Relaxed structures from a DFT study of these cases:
- bis(ethylcyclopentadienyl)ruthenium adsorbed on 4H-SiC(0001), with one H on each top Si atom
- the reaction Si-H* + Ru(EtCp)2 → Si-Ru(EtCp)* + EtCpH (Ru(EtCp)2 = bis(ethylcyclopentadienyl)ruthenium) on 4H-SiC(0001), with one H on each top Si atom

They can include metastable forms and reference structures, such as a clean host or a free molecule. Learned potentials proposed many of the starting structures, and made any amorphous part.

A slab (C62H42RuSi48), relaxed in r2SCAN+rVV10 with the first 36 atoms held:
153
Lattice="10.6518 0 0 -5.3259 9.2248 0 0 0 32.5" pbc="T T F"
H 0 0 6
H 5.326 0 6
H 2.663 1.537 6
H 7.989 1.537 6
H 0 3.075 6
H 5.326 3.075 6
H -2.663 4.612 6
H 2.663 4.612 6
H 0 6.15 6
H 5.326 6.15 6
H -2.663 7.687 6
H 2.663 7.687 6
C 0 0 7.098
C 5.326 0 7.098
C 2.663 1.537 7.098
C 7.989 1.537 7.098
C 0 3.075 7.098
C 5.326 3.075 7.098
C -2.663 4.612 7.098
C 2.663 4.612 7.098
C 0 6.15 7.098
C 5.326 6.15 7.098
C -2.663 7.687 7.098
C 2.663 7.687 7.098
Si 3.551 0 7.729
Si 8.876 0 7.729
Si 0.888 1.537 7.729
Si 6.214 1.537 7.729
Si -1.775 3.075 7.729
Si 3.551 3.075 7.729
Si 0.888 4.612 7.729
Si 6.214 4.612 7.729
Si -1.775 6.15 7.729
Si 3.551 6.15 7.729
Si -4.438 7.687 7.729
Si 0.888 7.687 7.729
C 3.551 0 9.617
C 8.877 0 9.617
C 0.888 1.537 9.617
C 6.214 1.537 9.617
C -1.775 3.075 9.617
C 3.551 3.075 9.617
C 0.888 4.612 9.617
C 6.214 4.612 9.617
C -1.775 6.15 9.617
C 3.551 6.15 9.617
C -4.438 7.687 9.617
C 0.888 7.687 9.617
Si 0 0 10.246
Si 5.326 0 10.246
Si 2.663 1.537 10.246
Si 7.989 1.537 10.246
Si 0 3.075 10.246
Si 5.326 3.075 10.246
Si -2.663 4.612 10.245
Si 2.663 4.612 10.247
Si 0 6.15 10.246
Si 5.326 6.149 10.246
Si -2.663 7.687 10.245
Si 2.663 7.687 10.246
C 0 0 12.129
C 5.326 0 12.129
C 2.663 1.537 12.13
C 7.989 1.537 12.129
C 0 3.075 12.129
C 5.326 3.075 12.13
C -2.663 4.612 12.128
C 2.664 4.612 12.131
C 5.325 6.149 12.13
C 0 6.15 12.129
C -2.662 7.688 12.128
C 2.663 7.687 12.129
Si 1.775 0 12.764
Si 7.101 0 12.764
Si -0.887 1.537 12.764
Si 4.438 1.537 12.764
Si 1.775 3.075 12.765
Si 7.102 3.074 12.762
Si -0.887 4.612 12.763
Si 4.439 4.612 12.767
Si 1.776 6.15 12.764
Si -3.55 6.15 12.761
Si -0.887 7.687 12.764
Si 4.438 7.688 12.763
C 1.775 -0.001 14.656
C 7.101 0 14.657
C -0.887 1.537 14.657
C 4.438 1.537 14.656
C 1.774 3.075 14.657
C 7.102 3.074 14.652
C -0.887 4.613 14.656
C 4.439 4.612 14.663
C -3.55 6.151 14.652
C 1.775 6.15 14.655
C -0.888 7.688 14.657
C 4.438 7.688 14.655
Si 0 0 15.274
Si 5.325 0 15.274
Si 2.662 1.537 15.271
Si 7.989 1.537 15.272
Si -0.001 3.075 15.275
Si 5.329 3.071 15.276
Si 2.661 4.613 15.276
Si 7.987 4.612 15.266
Si 0.001 6.15 15.273
Si 5.328 6.153 15.269
Si -2.663 7.687 15.273
Si 2.663 7.687 15.273
H 5.325 0.003 16.766
H 2.658 1.533 16.761
H 7.988 1.536 16.762
H -0.005 3.078 16.767
H 5.347 3.053 16.765
H 2.648 4.613 16.765
H 7.978 4.617 16.753
H 0.005 6.152 16.763
H 5.341 6.172 16.76
H -2.665 7.684 16.764
H 2.664 7.686 16.764
H 5.324 9.222 16.766
H 4.645 4.7 18.241
H 8.044 3.305 18.523
H 3.71 2.221 18.784
H -1.342 5.381 18.761
H -3.012 5.912 18.953
C 4.42 4.303 19.218
H 7.09 0.897 19.253
C -2.032 5.892 19.436
H 3.287 7.249 19.421
C 3.923 2.995 19.505
C 7.812 2.999 19.531
H -1.684 6.92 19.549
H 5.702 6.709 19.836
C 7.304 1.722 19.916
C 4.564 5.021 20.448
C 3.738 7.389 20.407
Ru 5.86 3.259 20.475
H 4.027 8.436 20.502
C 4.942 6.461 20.583
C 7.97 3.804 20.705
C -2.104 5.183 20.782
C 3.757 2.894 20.92
H -1.094 5.117 21.206
H 2.97 7.178 21.154
C 7.145 1.725 21.335
H 3.394 2.031 21.456
C 4.15 4.141 21.498
H -2.691 5.777 21.489
H 5.4 6.627 21.563
C 7.55 3.007 21.818
H 6.784 0.903 21.935
H 4.137 4.385 22.55
H 7.553 3.323 22.851

A slab (C62H42RuSi48), relaxed in r2SCAN+rVV10 with the first 36 atoms held:
153
Lattice="10.6518 0 0 -5.3259 9.2248 0 0 0 32.5" pbc="T T F"
H 0 0 6
H 5.326 0 6
H 2.663 1.537 6
H 7.989 1.537 6
H 0 3.075 6
H 5.326 3.075 6
H -2.663 4.612 6
H 2.663 4.612 6
H 0 6.15 6
H 5.326 6.15 6
H -2.663 7.687 6
H 2.663 7.687 6
C 0 0 7.098
C 5.326 0 7.098
C 2.663 1.537 7.098
C 7.989 1.537 7.098
C 0 3.075 7.098
C 5.326 3.075 7.098
C -2.663 4.612 7.098
C 2.663 4.612 7.098
C 0 6.15 7.098
C 5.326 6.15 7.098
C -2.663 7.687 7.098
C 2.663 7.687 7.098
Si 3.551 0 7.729
Si 8.876 0 7.729
Si 0.888 1.537 7.729
Si 6.214 1.537 7.729
Si -1.775 3.075 7.729
Si 3.551 3.075 7.729
Si 0.888 4.612 7.729
Si 6.214 4.612 7.729
Si -1.775 6.15 7.729
Si 3.551 6.15 7.729
Si -4.438 7.687 7.729
Si 0.888 7.687 7.729
C 3.551 0 9.617
C 8.877 0 9.617
C 0.888 1.537 9.617
C 6.214 1.537 9.617
C -1.775 3.075 9.617
C 3.551 3.075 9.617
C 0.888 4.612 9.617
C 6.214 4.612 9.617
C -1.775 6.15 9.617
C 3.551 6.15 9.617
C -4.438 7.687 9.617
C 0.888 7.687 9.617
Si 0.001 -0.001 10.246
Si 5.326 0 10.246
Si 2.663 1.537 10.247
Si 7.989 1.537 10.245
Si 0.001 3.075 10.245
Si 5.326 3.074 10.246
Si -2.663 4.612 10.246
Si 2.663 4.612 10.246
Si 0 6.15 10.246
Si 5.327 6.149 10.245
Si -2.662 7.687 10.247
Si 2.663 7.687 10.246
C 0.001 -0.001 12.129
C 5.326 0 12.13
C 2.663 1.537 12.131
C 7.989 1.537 12.128
C 0.001 3.075 12.129
C 5.327 3.074 12.129
C -2.663 4.612 12.129
C 2.664 4.612 12.129
C 0 6.15 12.129
C 5.327 6.149 12.128
C -2.662 7.687 12.131
C 2.663 7.687 12.129
Si 1.776 0 12.767
Si 7.102 0 12.765
Si -0.888 1.537 12.76
Si 4.439 1.537 12.765
Si 1.776 3.075 12.764
Si 7.102 3.074 12.764
Si -0.887 4.612 12.763
Si 4.44 4.612 12.762
Si -3.55 6.149 12.764
Si 1.776 6.15 12.763
Si -0.887 7.687 12.765
Si 4.439 7.686 12.762
C 9.763 1.536 14.65
C 1.776 0 14.662
C 7.102 0 14.657
C 4.439 1.537 14.658
C 1.776 3.076 14.658
C 7.102 3.074 14.656
C -0.887 4.612 14.654
C 4.441 4.612 14.653
C -3.549 6.149 14.656
C 1.776 6.15 14.654
C -0.886 7.686 14.658
C 4.438 7.685 14.654
Si 5.327 -0.001 15.275
Si 10.648 -0.001 15.267
Si 2.664 1.539 15.278
Si 7.99 1.537 15.272
Si -0.002 3.073 15.267
Si 5.327 3.075 15.274
Si -2.662 4.611 15.273
Si 2.667 4.615 15.27
Si 0.002 6.148 15.273
Si 5.327 6.149 15.271
Si -2.662 7.685 15.276
Si 2.664 7.687 15.274
H 10.625 0.001 16.756
H 7.997 1.538 16.764
H 2.668 1.551 16.77
H -0.016 3.06 16.755
H 5.327 3.077 16.765
H -2.659 4.608 16.763
H 2.682 4.627 16.759
H 0.009 6.144 16.764
H 5.328 6.147 16.762
H -2.659 7.676 16.768
H 2.666 7.687 16.764
H 0.001 9.224 16.767
H 1.523 0.092 18.3
H 1.389 3.732 18.331
H -1.258 3.085 18.881
H -1.145 5.597 18.919
H 4.569 7.189 18.903
H 9.501 0.445 18.98
C 1.592 0.096 19.376
C 1.414 3.717 19.409
H -2.759 5.036 19.367
H 2.921 7.545 19.436
H 3.8 0.2 19.736
C -1.711 5.045 19.673
C 3.976 7.642 19.701
C -1.164 3.624 19.829
H 3.603 3.874 19.866
C 4.368 9.107 19.9
C 2.799 0.154 20.137
C 2.586 3.792 20.221
C 0.48 0.037 20.279
C 0.267 3.621 20.262
Ru 1.568 1.899 20.596
H -1.764 3.074 20.56
H -1.637 5.599 20.611
H 4.15 7.064 20.612
H 9.067 0.333 20.675
C 2.443 0.127 21.52
C 1.019 0.053 21.606
C 0.748 3.642 21.611
C 2.173 3.747 21.588
H 3.131 0.154 22.351
H 2.821 3.788 22.45
H 0.44 0.015 22.517
H 0.13 3.592 22.495

A slab (C62H42RuSi48), relaxed in r2SCAN+rVV10 with the first 36 atoms held:
153
Lattice="10.6518 0 0 -5.3259 9.2248 0 0 0 32.5" pbc="T T F"
H 0 0 6
H 5.326 0 6
H 2.663 1.537 6
H 7.989 1.537 6
H 0 3.075 6
H 5.326 3.075 6
H -2.663 4.612 6
H 2.663 4.612 6
H 0 6.15 6
H 5.326 6.15 6
H -2.663 7.687 6
H 2.663 7.687 6
C 0 0 7.098
C 5.326 0 7.098
C 2.663 1.537 7.098
C 7.989 1.537 7.098
C 0 3.075 7.098
C 5.326 3.075 7.098
C -2.663 4.612 7.098
C 2.663 4.612 7.098
C 0 6.15 7.098
C 5.326 6.15 7.098
C -2.663 7.687 7.098
C 2.663 7.687 7.098
Si 3.551 0 7.729
Si 8.876 0 7.729
Si 0.888 1.537 7.729
Si 6.214 1.537 7.729
Si -1.775 3.075 7.729
Si 3.551 3.075 7.729
Si 0.888 4.612 7.729
Si 6.214 4.612 7.729
Si -1.775 6.15 7.729
Si 3.551 6.15 7.729
Si -4.438 7.687 7.729
Si 0.888 7.687 7.729
C 3.551 0 9.617
C 8.877 0 9.617
C 0.888 1.537 9.617
C 6.214 1.537 9.617
C -1.775 3.075 9.617
C 3.551 3.075 9.617
C 0.888 4.612 9.617
C 6.214 4.612 9.617
C -1.775 6.15 9.617
C 3.551 6.15 9.617
C -4.438 7.687 9.617
C 0.888 7.687 9.617
Si 0 0 10.246
Si 5.327 0 10.247
Si 2.663 1.537 10.246
Si 7.989 1.537 10.247
Si 0 3.075 10.246
Si 5.326 3.075 10.246
Si -2.663 4.612 10.246
Si 2.663 4.612 10.246
Si 0 6.15 10.246
Si 5.326 6.149 10.245
Si -2.663 7.687 10.246
Si 2.663 7.688 10.246
C 0.001 0 12.129
C 5.327 0 12.131
C 2.663 1.538 12.129
C 7.989 1.537 12.131
C 0 3.075 12.13
C 5.326 3.075 12.129
C -2.663 4.612 12.129
C 2.663 4.612 12.129
C 0 6.15 12.129
C 5.326 6.149 12.128
C -2.663 7.687 12.129
C 2.663 7.688 12.129
Si 1.776 0 12.764
Si 7.101 0 12.767
Si -0.887 1.537 12.764
Si 4.438 1.538 12.764
Si 1.776 3.075 12.764
Si 7.101 3.075 12.764
Si -0.887 4.613 12.764
Si 4.438 4.612 12.764
Si 1.775 6.149 12.763
Si -3.551 6.15 12.763
Si -0.888 7.687 12.764
Si 4.439 7.687 12.761
C 1.776 0 14.656
C 7.102 0 14.663
C -0.887 1.537 14.657
C 4.438 1.539 14.656
C 1.776 3.075 14.657
C 7.101 3.075 14.657
C -0.888 4.613 14.657
C 4.438 4.613 14.657
C 1.776 6.149 14.653
C -3.551 6.151 14.655
C -0.888 7.687 14.655
C 4.439 7.686 14.651
Si 5.322 0 15.273
Si 2.663 1.538 15.275
Si 7.991 1.54 15.276
Si 0 3.076 15.272
Si 5.326 3.075 15.273
Si -2.663 4.614 15.272
Si 2.663 4.613 15.273
Si 0.001 6.151 15.273
Si 5.326 6.15 15.272
Si -2.662 7.687 15.273
Si 2.666 7.683 15.27
Si 5.326 9.221 15.27
H 5.306 0.003 16.763
H 2.661 1.538 16.766
H 7.999 1.551 16.768
H 0 3.079 16.762
H 5.325 3.076 16.763
H -2.667 4.619 16.762
H 2.66 4.615 16.765
H 0.007 6.157 16.762
H 5.325 6.153 16.764
H -2.661 7.686 16.765
H 2.682 7.663 16.758
H 5.324 9.205 16.759
H 1.812 9.097 18.211
H -0.196 1.357 18.489
H -1.969 3.448 18.684
H 0.326 4.456 18.924
H 6.258 2.388 18.996
H -0.929 5.688 19.104
C 1.786 8.975 19.282
H 4.755 1.589 19.406
C -0.508 4.784 19.55
C -0.322 1.396 19.561
H 2.878 7.045 19.603
C -1.561 3.682 19.673
C 5.73 1.89 19.816
C 2.351 7.891 20.019
C 6.493 0.66 20.197
C -1.001 2.434 20.275
H 8.252 4.04 20.277
H -4.614 8.76 20.264
C 0.16 0.433 20.499
H -0.102 5.049 20.529
Ru 8.637 0.529 20.621
H 5.035 3.781 20.614
C 5.511 2.865 20.965
H 6.461 3.127 21.434
C 2.09 8.125 21.403
C 6.689 0.126 21.513
C -0.929 2.103 21.666
H 4.867 2.431 21.733
C -0.216 0.872 21.805
H 2.387 7.489 22.222
H 6.346 0.572 22.433
H -1.343 2.691 22.472
H 0 0.364 22.733

A slab (C62H42RuSi48), relaxed in r2SCAN+rVV10 with the first 36 atoms held:
153
Lattice="10.6518 0 0 -5.3259 9.2248 0 0 0 32.5" pbc="T T F"
H 0 0 6
H 5.326 0 6
H 2.663 1.537 6
H 7.989 1.537 6
H 0 3.075 6
H 5.326 3.075 6
H -2.663 4.612 6
H 2.663 4.612 6
H 0 6.15 6
H 5.326 6.15 6
H -2.663 7.687 6
H 2.663 7.687 6
C 0 0 7.098
C 5.326 0 7.098
C 2.663 1.537 7.098
C 7.989 1.537 7.098
C 0 3.075 7.098
C 5.326 3.075 7.098
C -2.663 4.612 7.098
C 2.663 4.612 7.098
C 0 6.15 7.098
C 5.326 6.15 7.098
C -2.663 7.687 7.098
C 2.663 7.687 7.098
Si 3.551 0 7.729
Si 8.876 0 7.729
Si 0.888 1.537 7.729
Si 6.214 1.537 7.729
Si -1.775 3.075 7.729
Si 3.551 3.075 7.729
Si 0.888 4.612 7.729
Si 6.214 4.612 7.729
Si -1.775 6.15 7.729
Si 3.551 6.15 7.729
Si -4.438 7.687 7.729
Si 0.888 7.687 7.729
C 3.551 0 9.617
C 8.877 0 9.617
C 0.888 1.538 9.617
C 6.214 1.537 9.617
C -1.775 3.075 9.617
C 3.551 3.075 9.617
C 0.888 4.612 9.617
C 6.214 4.612 9.617
C -1.775 6.15 9.617
C 3.551 6.15 9.617
C -4.438 7.687 9.617
C 0.888 7.687 9.617
Si 0 0 10.246
Si 5.327 0 10.247
Si 2.663 1.537 10.246
Si 7.989 1.537 10.247
Si 0 3.075 10.246
Si 5.326 3.075 10.246
Si -2.663 4.612 10.246
Si 2.663 4.612 10.245
Si 0 6.15 10.246
Si 5.326 6.15 10.245
Si -2.663 7.687 10.246
Si 2.663 7.688 10.246
C 0.001 0 12.129
C 5.327 0 12.13
C 2.663 1.537 12.129
C 7.989 1.537 12.131
C 0 3.075 12.13
C 5.326 3.075 12.129
C -2.663 4.612 12.13
C 2.663 4.612 12.128
C 0 6.15 12.129
C 5.326 6.149 12.128
C -2.663 7.687 12.129
C 2.663 7.688 12.13
Si 1.776 0 12.764
Si 7.102 0 12.767
Si -0.887 1.537 12.764
Si 4.438 1.538 12.764
Si 1.776 3.075 12.764
Si 7.101 3.075 12.764
Si -0.887 4.613 12.764
Si 4.438 4.613 12.763
Si 1.775 6.149 12.763
Si -3.55 6.15 12.764
Si -0.888 7.687 12.764
Si 4.439 7.687 12.762
C 1.776 0 14.657
C 7.102 0 14.663
C -0.887 1.537 14.657
C 4.438 1.538 14.656
C 1.776 3.075 14.657
C 7.101 3.075 14.657
C -0.888 4.613 14.657
C 4.438 4.613 14.655
C 1.776 6.149 14.653
C -3.551 6.15 14.656
C -0.888 7.687 14.655
C 4.44 7.686 14.651
Si 5.323 0.001 15.274
Si 2.663 1.538 15.275
Si 7.991 1.54 15.276
Si 0 3.075 15.273
Si 5.325 3.076 15.272
Si -2.663 4.614 15.273
Si 2.663 4.613 15.273
Si 0.002 6.151 15.273
Si 5.326 6.15 15.272
Si -2.662 7.687 15.274
Si 2.666 7.683 15.27
Si 5.326 9.222 15.27
H 5.31 0.002 16.764
H 2.661 1.538 16.766
H 8 1.551 16.768
H 0 3.075 16.763
H 5.321 3.08 16.761
H 2.662 4.614 16.765
H 7.985 4.617 16.763
H 0.008 6.157 16.763
H 5.325 6.152 16.764
H -2.662 7.686 16.765
H 2.68 7.663 16.758
H 5.323 9.209 16.76
H 1.864 9.073 18.241
H -0.157 1.299 18.583
H -1.858 3.467 18.705
H 6.414 2.469 18.859
H 0.471 4.379 18.956
H -0.729 5.668 19.112
H 4.853 1.741 19.169
C 1.776 9.019 19.314
C 5.8 2.024 19.649
C -0.352 4.752 19.57
C -0.308 1.362 19.651
C -1.455 3.7 19.696
H 2.755 7.065 19.807
C 6.481 0.785 20.141
C 2.25 7.958 20.143
C -0.962 2.44 20.33
H 5.12 3.972 20.308
H -2.285 4.106 20.282
H -4.696 8.698 20.412
C 0.11 0.397 20.618
H 0.057 5.009 20.55
Ru 8.591 0.585 20.684
C 5.523 3.053 20.736
H 6.439 3.299 21.277
C 6.584 0.324 21.494
H 4.797 2.678 21.459
C 1.93 8.288 21.495
C -0.937 2.131 21.729
C -0.279 0.875 21.907
H 6.215 0.841 22.366
H 2.154 7.69 22.365
H -1.346 2.75 22.514
H -0.108 0.374 22.847

A slab (C62H42RuSi48), relaxed in r2SCAN+rVV10 with the first 36 atoms held:
153
Lattice="10.6518 0 0 -5.3259 9.2248 0 0 0 32.5" pbc="T T F"
H 0 0 6
H 5.326 0 6
H 2.663 1.537 6
H 7.989 1.537 6
H 0 3.075 6
H 5.326 3.075 6
H -2.663 4.612 6
H 2.663 4.612 6
H 0 6.15 6
H 5.326 6.15 6
H -2.663 7.687 6
H 2.663 7.687 6
C 0 0 7.098
C 5.326 0 7.098
C 2.663 1.537 7.098
C 7.989 1.537 7.098
C 0 3.075 7.098
C 5.326 3.075 7.098
C -2.663 4.612 7.098
C 2.663 4.612 7.098
C 0 6.15 7.098
C 5.326 6.15 7.098
C -2.663 7.687 7.098
C 2.663 7.687 7.098
Si 3.551 0 7.729
Si 8.876 0 7.729
Si 0.888 1.537 7.729
Si 6.214 1.537 7.729
Si -1.775 3.075 7.729
Si 3.551 3.075 7.729
Si 0.888 4.612 7.729
Si 6.214 4.612 7.729
Si -1.775 6.15 7.729
Si 3.551 6.15 7.729
Si -4.438 7.687 7.729
Si 0.888 7.687 7.729
C 3.551 0 9.617
C 8.876 0 9.617
C 0.888 1.537 9.617
C 6.214 1.537 9.617
C -1.775 3.075 9.617
C 3.551 3.075 9.617
C 0.888 4.612 9.617
C 6.214 4.612 9.617
C -1.775 6.149 9.617
C 3.551 6.15 9.617
C -4.438 7.687 9.617
C 0.888 7.687 9.617
Si 0 0 10.246
Si 5.326 0 10.246
Si 2.663 1.537 10.246
Si 7.989 1.537 10.246
Si 0 3.075 10.246
Si 5.326 3.074 10.246
Si -2.663 4.612 10.246
Si 2.663 4.612 10.246
Si 0 6.149 10.246
Si 5.326 6.149 10.246
Si -2.663 7.687 10.246
Si 2.663 7.687 10.246
C 0 0 12.129
C 5.326 0 12.13
C 2.663 1.537 12.129
C 7.989 1.537 12.13
C 0 3.074 12.129
C 5.326 3.074 12.129
C -2.663 4.612 12.129
C 2.662 4.612 12.129
C -0.001 6.149 12.13
C 5.326 6.149 12.129
C -2.663 7.687 12.129
C 2.663 7.687 12.129
Si 1.776 -0.001 12.762
Si 7.101 -0.001 12.764
Si -0.888 1.537 12.764
Si 4.438 1.537 12.765
Si 1.775 3.074 12.764
Si 7.101 3.075 12.764
Si -0.888 4.611 12.765
Si 4.438 4.612 12.763
Si -3.55 6.149 12.764
Si 1.775 6.149 12.764
Si -0.888 7.687 12.764
Si 4.438 7.687 12.763
C 7.101 -0.001 14.657
C -0.888 1.537 14.656
C 4.439 1.537 14.659
C 1.774 3.073 14.657
C 7.1 3.075 14.655
C -0.889 4.611 14.658
C 4.437 4.612 14.655
C -3.551 6.149 14.656
C 1.774 6.149 14.656
C -0.888 7.687 14.657
C 4.438 7.687 14.655
C -3.549 9.224 14.652
Si 0.002 -0.001 15.268
Si 5.326 -0.001 15.276
Si 2.662 1.536 15.274
Si 7.987 1.538 15.271
Si -0.001 3.073 15.278
Si 5.326 3.075 15.273
Si 2.662 4.611 15.27
Si 7.988 4.612 15.275
Si -0.002 6.149 15.272
Si 5.325 6.149 15.269
Si -2.664 7.687 15.273
Si 2.663 7.686 15.273
H 0.017 0 16.757
H 2.66 1.53 16.764
H 7.982 1.546 16.761
H -0.001 3.068 16.769
H 5.327 3.081 16.764
H 2.662 4.611 16.76
H 7.984 4.612 16.766
H 5.324 6.148 16.76
H -0.009 6.15 16.762
H -2.666 7.688 16.764
H 2.664 7.681 16.764
H 0.003 9.222 16.768
H 3.613 9.217 18.264
H 1.618 6.18 18.428
H 4.165 5.127 18.671
H 5.642 7.331 18.792
H 2.557 3.19 18.872
H 4.233 2.661 19.06
H -4.068 8.754 19.177
C 8.982 0.018 19.341
C 3.443 3.268 19.506
C 1.723 6.184 19.503
C 5.927 7.992 19.617
C 3.88 4.729 19.65
H 7.137 1.163 19.891
C 4.695 8.665 20.141
C 8.027 0.638 20.202
C 2.794 5.574 20.231
H -3.126 6.656 20.215
H -0.084 7.321 20.185
H 4.771 4.786 20.281
C 0.819 6.784 20.432
H 3.191 2.841 20.479
Ru 2.777 7.725 20.626
C -3.95 7.209 20.668
H 6.051 6.495 21.177
H -3.529 7.873 21.425
C 8.465 0.442 21.547
C 4.364 8.932 21.509
C 2.538 5.803 21.622
C 1.325 6.547 21.747
H 7.963 0.792 22.436
H 3.157 5.458 22.437
H 4.943 8.632 22.369
H 0.869 6.87 22.67

A slab (C55H32RuSi48), relaxed in r2SCAN+rVV10 with the first 36 atoms held:
136
Lattice="10.6518 0 0 -5.3259 9.2248 0 0 0 32.5" pbc="T T F"
H 0 0 6
H 5.326 0 6
H 2.663 1.537 6
H 7.989 1.537 6
H 0 3.075 6
H 5.326 3.075 6
H -2.663 4.612 6
H 2.663 4.612 6
H 0 6.15 6
H 5.326 6.15 6
H -2.663 7.687 6
H 2.663 7.687 6
C 0 0 7.098
C 5.326 0 7.098
C 2.663 1.537 7.098
C 7.989 1.537 7.098
C 0 3.075 7.098
C 5.326 3.075 7.098
C -2.663 4.612 7.098
C 2.663 4.612 7.098
C 0 6.15 7.098
C 5.326 6.15 7.098
C -2.663 7.687 7.098
C 2.663 7.687 7.098
Si 3.551 0 7.729
Si 8.877 0 7.729
Si 0.888 1.537 7.729
Si 6.214 1.537 7.729
Si -1.775 3.075 7.729
Si 3.551 3.075 7.729
Si 0.888 4.612 7.729
Si 6.213 4.612 7.729
Si -1.775 6.15 7.729
Si 3.551 6.15 7.729
Si -4.438 7.687 7.729
Si 0.888 7.687 7.729
C 3.555 0.006 9.615
C 0.887 1.536 9.628
C 6.216 1.535 9.614
C 3.549 3.075 9.614
C 8.877 3.072 9.615
C 0.88 4.611 9.614
C 6.214 4.613 9.614
C 3.548 6.15 9.613
C -1.775 6.152 9.614
C -4.437 7.69 9.614
C 0.889 7.687 9.628
C 3.554 9.221 9.618
Si 7.992 1.532 10.242
Si 5.326 3.072 10.236
Si -2.66 4.612 10.237
Si 2.654 4.613 10.235
Si 5.324 6.154 10.238
Si -2.66 7.696 10.237
Si 5.327 0.004 10.253
Si 2.667 1.539 10.252
Si -0.004 3.076 10.253
Si -0.004 6.147 10.251
Si 2.669 7.685 10.256
Si 5.325 9.219 10.258
C 5.329 0.008 12.144
C 2.67 1.542 12.144
C 7.995 1.528 12.123
C -0.009 3.076 12.146
C 5.327 3.072 12.112
C -2.661 4.611 12.114
C 2.646 4.613 12.106
C -0.009 6.146 12.142
C 5.326 6.15 12.112
C -2.657 7.702 12.11
C 2.674 7.682 12.149
C 5.326 9.213 12.152
Si 7.105 3.07 12.73
Si 4.425 4.613 12.716
Si -3.546 6.161 12.722
Si 1.78 0.003 12.769
Si 9.765 1.529 12.774
Si 4.448 1.553 12.789
Si 1.771 3.078 12.765
Si -0.905 4.612 12.789
Si 1.771 6.148 12.762
Si -0.888 7.693 12.764
Si 4.453 7.661 12.813
Si 1.782 9.22 12.772
C 7.109 3.065 14.605
C 4.401 4.606 14.564
C -3.53 6.174 14.574
C 1.785 0.007 14.665
C 9.765 1.522 14.67
C 4.462 1.574 14.72
C 1.762 3.076 14.658
C -0.927 4.612 14.724
C 1.766 6.148 14.653
C 4.472 7.629 14.749
C -0.882 7.701 14.657
C 1.788 9.218 14.667
Si 2.665 4.613 15.239
Si 7.89 4.63 15.248
Si -2.662 7.682 15.246
Si 5.339 0.005 15.288
Si 7.988 1.539 15.263
Si 2.664 1.55 15.286
Si -0.009 3.065 15.289
Si 5.36 3.175 15.252
Si -0.004 6.161 15.28
Si 2.672 7.669 15.29
Si -5.315 9.205 15.298
Si 5.403 6.006 15.376
H 2.68 4.619 16.73
H -2.663 7.657 16.738
H 0.037 0.03 16.792
H 2.634 1.554 16.78
H 7.97 1.57 16.756
H 0.014 3.042 16.783
H 7.767 4.557 16.848
H 0.032 6.2 16.77
H 2.6 7.671 16.783
H 0.021 9.199 16.782
H 5.532 3.16 16.864
Ru 6.056 4.768 17.367
H -1.21 4.802 18.291
H 4.264 6.846 18.283
C 4.937 6.086 18.647
H 3.614 4.291 18.847
H -3.761 7.172 18.831
C 6.332 6.255 18.932
C 4.592 4.735 18.954
H -1.457 6.398 18.992
C -1.31 5.343 19.232
C 5.758 4.097 19.511
C 6.825 5.017 19.494
H -0.368 5.251 19.773
H 5.817 3.077 19.86
C -2.462 4.782 20.055
H 8.327 3.709 20.21
H -2.446 5.242 21.051
